Relaxed surfaces of SiAs3 (R-3m)

Miller indices refer to the conventional cell with roughly a = 3.7 Å, c = 47.2 Å. A slab's termination, or an adsorbate's site, needn't be the most stable one. Unless it was free, the lattice is the bulk crystal's, which may come from another functional.

A (0001) slab (6 As and 2 Si atoms), relaxed in r2SCAN:
8
Lattice="3.6412 0 0 -1.8206 3.1534 0 0 0 28.502" pbc="T T F"
As 0 0 6.94
As 0 2.102 8.292
As 1.821 1.051 12.005
Si 0 0 13.087
Si 0 0 15.415
As 0 2.102 16.497
As 1.821 1.051 20.21
As 0 0 21.562
